Relaxed point defects in ZnSe (Pm-3n)

Each is one defect in a periodic cell, named by the atoms that it adds and removes. Nearby atoms may have rearranged, and its site needn't be the most stable one. Unless it was free, the lattice is the bulk crystal's, which may come from another functional.

As in place of one Se atom (AsSe53Zn54, charge -1), relaxed in r2SCAN+rVV10:
108
Lattice="0 -6.956 -13.9119 -13.9119 0 6.956 -6.956 13.9119 0" pbc="T T T"
Se -3.476 -0.002 -12.175
Zn -6.949 3.479 -12.17
Se -6.954 -5.214 -10.432
Se -6.952 -1.743 -10.436
Zn -8.696 -0.003 -10.415
Zn -5.217 -0.005 -10.445
Se -6.952 1.738 -10.434
Se -6.957 5.22 -10.438
Zn -12.175 6.961 -10.442
Zn -8.694 6.971 -10.427
Se -6.97 8.697 -10.409
Zn -6.981 -3.477 -8.676
Se -10.426 0.025 -8.694
Se -3.487 0 -8.696
Zn -13.912 3.479 -8.698
Zn -6.96 3.482 -8.7
Se -10.443 6.955 -8.695
Zn -10.538 -5.187 -6.961
As -12.176 -3.48 -6.958
Se -8.686 -3.475 -6.957
Se -5.197 -3.479 -6.959
Zn -10.545 -1.768 -6.955
Zn -3.472 -1.741 -6.955
Zn -17.389 1.731 -6.954
Zn -10.434 1.747 -6.958
Zn -3.477 1.738 -6.96
Se -15.647 3.464 -6.957
Se -12.177 3.488 -6.956
Se -8.693 3.492 -6.955
Se -5.217 3.481 -6.957
Zn -17.383 5.21 -6.953
Zn -10.44 5.221 -6.959
Zn -10.426 8.699 -6.959
Se -1.728 -3.477 -6.943
Zn -13.807 -3.478 -5.246
Zn -6.98 -3.475 -5.243
Se -10.424 0.027 -5.22
Se -3.483 0.002 -5.218
Zn -13.914 3.473 -5.216
Zn -6.957 3.477 -5.216
Se -17.376 6.935 -5.219
Se -10.431 6.957 -5.219
Zn -6.951 10.44 -5.21
Se -13.926 -1.74 -3.457
Se -6.957 -1.74 -3.48
Se -0.002 -1.737 -3.471
Zn -15.648 -0.012 -3.475
Zn -12.174 -0.023 -3.498
Zn -8.7 0.006 -3.493
Zn -5.217 -0.006 -3.471
Zn -1.737 0.014 -3.479
Se -13.912 1.734 -3.485
Se -6.95 1.742 -3.474
Se -13.903 5.219 -3.481
Se -6.957 5.217 -3.478
Zn -19.13 6.98 -3.5
Zn -15.652 6.953 -3.492
Zn -12.172 6.964 -3.479
Zn -8.693 6.957 -3.483
Zn -5.215 6.956 -3.469
Se -13.91 8.699 -3.481
Se -6.955 8.694 -3.475
Zn -13.912 3.472 -1.752
Zn -13.91 -3.475 -1.735
Se -10.434 -0.006 -1.744
Se -3.479 0.001 -1.734
Zn -6.958 3.478 -1.732
Se -17.39 6.957 -1.742
Se -10.43 6.956 -1.741
Zn -13.913 10.436 -1.743
Zn -6.953 10.438 -1.738
Zn -10.434 -1.731 0.004
Zn -10.439 1.732 -0.005
Zn -3.45 1.765 0
Se -15.651 3.478 -0.012
Se -12.177 3.477 -0.012
Se -8.708 3.477 0
Se -5.234 3.48 0
Se -1.748 3.48 -0.001
Zn -17.383 5.222 -0.001
Zn -10.44 5.218 0.005
Zn -3.452 5.195 0.002
Zn -17.393 8.695 -0.005
Zn -10.434 8.693 0.004
Se -19.124 10.436 0.009
Se -15.65 10.435 0.001
Se -12.173 10.434 0
Se -8.694 10.434 0.002
Se -5.216 10.426 0
Zn -10.433 12.178 0.005
Se -10.429 0.006 1.743
Se -3.476 0.005 1.738
Zn -13.912 3.478 1.737
Zn -6.959 3.475 1.737
Se -17.396 6.96 1.74
Se -10.429 6.956 1.741
Zn -13.911 10.43 1.744
Zn -12.17 0.017 3.497
Zn -8.696 0.001 3.493
Se -13.922 1.737 3.452
Se -13.923 5.216 3.455
Zn -15.649 6.941 3.478
Zn -12.173 6.938 3.495
Se -13.914 8.693 3.482
Se -13.907 12.174 3.474
Zn -13.808 3.473 5.241
Se -17.392 6.953 5.22
Se -17.377 13.884 5.219

As in place of one Se atom (AsSe53Zn54, charge +1), relaxed in r2SCAN+rVV10:
108
Lattice="0 -6.956 -13.9119 -13.9119 0 6.956 -6.956 13.9119 0" pbc="T T T"
Se -3.449 -0.022 -12.158
Zn -6.958 3.463 -12.169
Se -10.402 6.956 -12.162
Se -6.979 -5.224 -10.437
Se -6.996 -1.736 -10.436
Zn -8.709 0.038 -10.443
Zn -5.229 -0.016 -10.431
Se -6.945 1.735 -10.42
Se -6.976 5.196 -10.428
Zn -8.696 6.939 -10.403
Zn -12.177 6.956 -10.434
Se -6.936 8.665 -10.34
Zn -7.1 -3.482 -8.726
Se -3.508 -0.011 -8.69
Se -10.469 0.085 -8.717
Zn -13.91 3.479 -8.716
Zn -6.953 3.476 -8.679
Se -10.463 6.963 -8.691
Zn -10.613 -5.396 -6.951
Se -15.362 -3.493 -6.96
As -12.174 -3.489 -6.962
Se -8.986 -3.485 -6.954
Se -5.42 -3.485 -6.951
Zn -17.373 1.701 -6.963
Zn -3.477 1.738 -6.96
Zn -10.437 1.805 -6.964
Se -15.64 3.434 -6.972
Se -12.185 3.515 -6.968
Zn -17.4 5.129 -6.957
Se -1.869 -3.483 -6.924
Zn -3.587 -1.734 -6.947
Zn -10.614 -1.579 -6.947
Se -8.682 3.516 -6.935
Se -5.202 3.479 -6.947
Zn -10.445 5.234 -6.943
Zn -10.537 8.681 -6.944
Zn -7.106 -3.482 -5.176
Se -3.496 -0.002 -5.216
Se -10.448 0.097 -5.196
Zn -13.915 3.467 -5.228
Zn -6.934 3.492 -5.203
Se -17.415 6.843 -5.196
Se -10.45 6.965 -5.202
Zn -7.026 10.416 -5.193
Zn -13.745 -3.482 -5.055
Se -6.989 -1.729 -3.475
Zn -8.699 0.023 -3.457
Zn -5.219 0.004 -3.48
Zn -1.737 -0.026 -3.491
Se -13.918 1.74 -3.48
Se -6.934 1.743 -3.465
Se -13.908 5.21 -3.494
Se -6.947 5.221 -3.461
Zn -15.661 6.924 -3.462
Zn -5.207 6.938 -3.466
Zn -12.194 6.956 -3.483
Zn -8.698 6.966 -3.46
Se -13.963 8.69 -3.468
Se -6.954 8.68 -3.463
Se -6.977 12.153 -3.465
Se -13.901 -1.728 -3.377
Zn -15.649 0.008 -3.447
Zn -12.174 0.029 -3.444
Zn -19.132 6.894 -3.438
Zn -13.882 3.482 -1.758
Zn -13.965 -3.497 -1.673
Se -10.426 -0.001 -1.727
Se -3.454 -0.009 -1.743
Zn -6.857 3.483 -1.741
Se -17.388 6.952 -1.724
Se -10.447 6.964 -1.744
Zn -13.951 10.44 -1.737
Zn -6.976 10.413 -1.728
Zn -10.465 -1.736 0.013
Zn -10.372 1.744 -0.007
Zn -3.343 1.699 -0.002
Se -15.628 3.467 -0.033
Se -12.093 3.484 -0.049
Se -8.584 3.485 -0.006
Se -5.029 3.475 0.017
Zn -17.374 5.212 0.005
Zn -10.372 5.229 -0.011
Zn -3.327 5.235 0.004
Zn -17.431 8.696 0.008
Zn -10.442 8.702 -0.012
Se -19.186 10.438 0.048
Se -15.696 10.432 -0.003
Se -12.191 10.443 -0.023
Se -8.705 10.433 0.014
Se -5.229 10.362 0.001
Zn -10.433 12.171 0.008
Se -10.429 0.01 1.733
Zn -13.864 3.458 1.662
Se -17.404 6.956 1.738
Se -10.415 6.965 1.721
Zn -13.93 10.436 1.709
Zn -6.886 3.477 1.752
Se -13.89 1.708 3.382
Se -13.886 5.227 3.365
Zn -15.636 6.97 3.433
Zn -12.176 6.984 3.425
Se -13.916 8.705 3.449
Zn -12.176 -0.045 3.456
Zn -8.699 -0.032 3.456
Se -13.903 12.171 3.451
Zn -13.734 3.477 5.044
Se -17.335 6.927 5.205
Se -17.405 13.803 5.197

As in place of one Se atom (AsSe53Zn54, atomic moments summing to 0.7 μB), relaxed in r2SCAN+rVV10:
108
Lattice="0 -6.956 -13.9119 -13.9119 0 6.956 -6.956 13.9119 0" pbc="T T T"
Se -3.458 -6.949 -12.166
Se -3.456 -0.008 -12.167
Zn -6.956 3.474 -12.171
Se -6.97 -5.219 -10.429
Se -6.973 -1.735 -10.435
Zn -8.699 0.016 -10.435
Zn -5.217 -0.011 -10.44
Se -6.944 1.738 -10.431
Se -6.963 5.213 -10.438
Zn -12.174 6.963 -10.438
Zn -8.695 6.957 -10.411
Se -6.952 8.687 -10.377
Zn -7.044 -3.474 -8.697
Se -3.493 -0.006 -8.692
Se -10.443 0.055 -8.705
Zn -13.911 3.486 -8.701
Zn -6.956 3.481 -8.694
Se -10.452 6.962 -8.691
Zn -10.566 -5.292 -6.961
Se -15.529 -3.481 -6.958
As -12.173 -3.481 -6.958
Se -8.818 -3.477 -6.956
Se -5.303 -3.481 -6.955
Zn -17.38 1.72 -6.957
Zn -3.481 1.739 -6.962
Zn -10.437 1.775 -6.959
Se -15.646 3.459 -6.962
Se -12.179 3.502 -6.96
Se -8.689 3.504 -6.951
Se -5.214 3.482 -6.954
Zn -17.397 5.18 -6.956
Zn -10.44 5.23 -6.952
Zn -10.482 8.695 -6.951
Se -1.794 -3.479 -6.932
Zn -10.57 -1.667 -6.947
Zn -3.53 -1.74 -6.948
Zn -7.046 -3.478 -5.213
Se -3.487 0.001 -5.219
Se -10.438 0.064 -5.203
Zn -13.915 3.479 -5.222
Zn -6.949 3.488 -5.211
Se -17.393 6.898 -5.207
Se -10.436 6.965 -5.212
Zn -6.981 10.432 -5.204
Zn -13.784 -3.473 -5.146
Se -6.975 -1.732 -3.481
Zn -15.649 0.004 -3.458
Zn -12.175 0.012 -3.464
Zn -8.695 0.024 -3.472
Zn -5.217 0 -3.478
Zn -1.736 -0.005 -3.487
Se -13.918 1.745 -3.487
Se -6.94 1.748 -3.472
Se -13.902 5.22 -3.486
Se -6.954 5.222 -3.47
Zn -19.129 6.948 -3.471
Zn -15.653 6.943 -3.474
Zn -5.211 6.949 -3.468
Zn -12.177 6.969 -3.482
Zn -8.693 6.964 -3.476
Se -13.933 8.696 -3.475
Se -6.949 8.69 -3.472
Se -6.962 12.165 -3.467
Se -13.91 -1.727 -3.418
Zn -13.899 3.481 -1.755
Zn -13.937 -3.478 -1.703
Se -10.429 -0.004 -1.734
Se -3.464 -0.001 -1.742
Zn -6.908 3.484 -1.736
Se -17.386 6.96 -1.733
Se -10.436 6.961 -1.743
Zn -13.922 10.439 -1.741
Zn -6.961 10.425 -1.733
Zn -10.442 -1.736 0.004
Zn -10.401 1.739 -0.008
Zn -3.391 1.736 -0.003
Se -15.645 3.477 -0.024
Se -12.139 3.478 -0.026
Se -8.642 3.48 0.002
Se -5.137 3.477 0.008
Zn -17.385 5.219 0.001
Zn -10.403 5.22 -0.005
Zn -3.39 5.212 0.006
Zn -17.408 8.699 0
Zn -10.436 8.698 -0.002
Se -19.151 10.44 0.023
Se -15.664 10.432 -0.002
Se -12.177 10.439 -0.006
Se -8.699 10.437 0.006
Se -5.221 10.4 0.001
Zn -10.432 12.178 0.007
Se -10.425 0.007 1.731
Zn -13.895 3.475 1.703
Zn -6.915 3.475 1.749
Se -17.399 6.961 1.737
Se -10.427 6.957 1.73
Zn -13.917 10.434 1.73
Se -13.903 1.726 3.42
Se -13.907 5.228 3.417
Zn -12.17 -0.015 3.464
Zn -8.694 -0.015 3.469
Zn -15.646 6.962 3.458
Zn -12.174 6.967 3.467
Se -13.917 8.704 3.476
Se -13.902 12.174 3.465
Zn -13.775 3.479 5.141
Se -17.365 6.942 5.215
Se -17.392 13.848 5.202
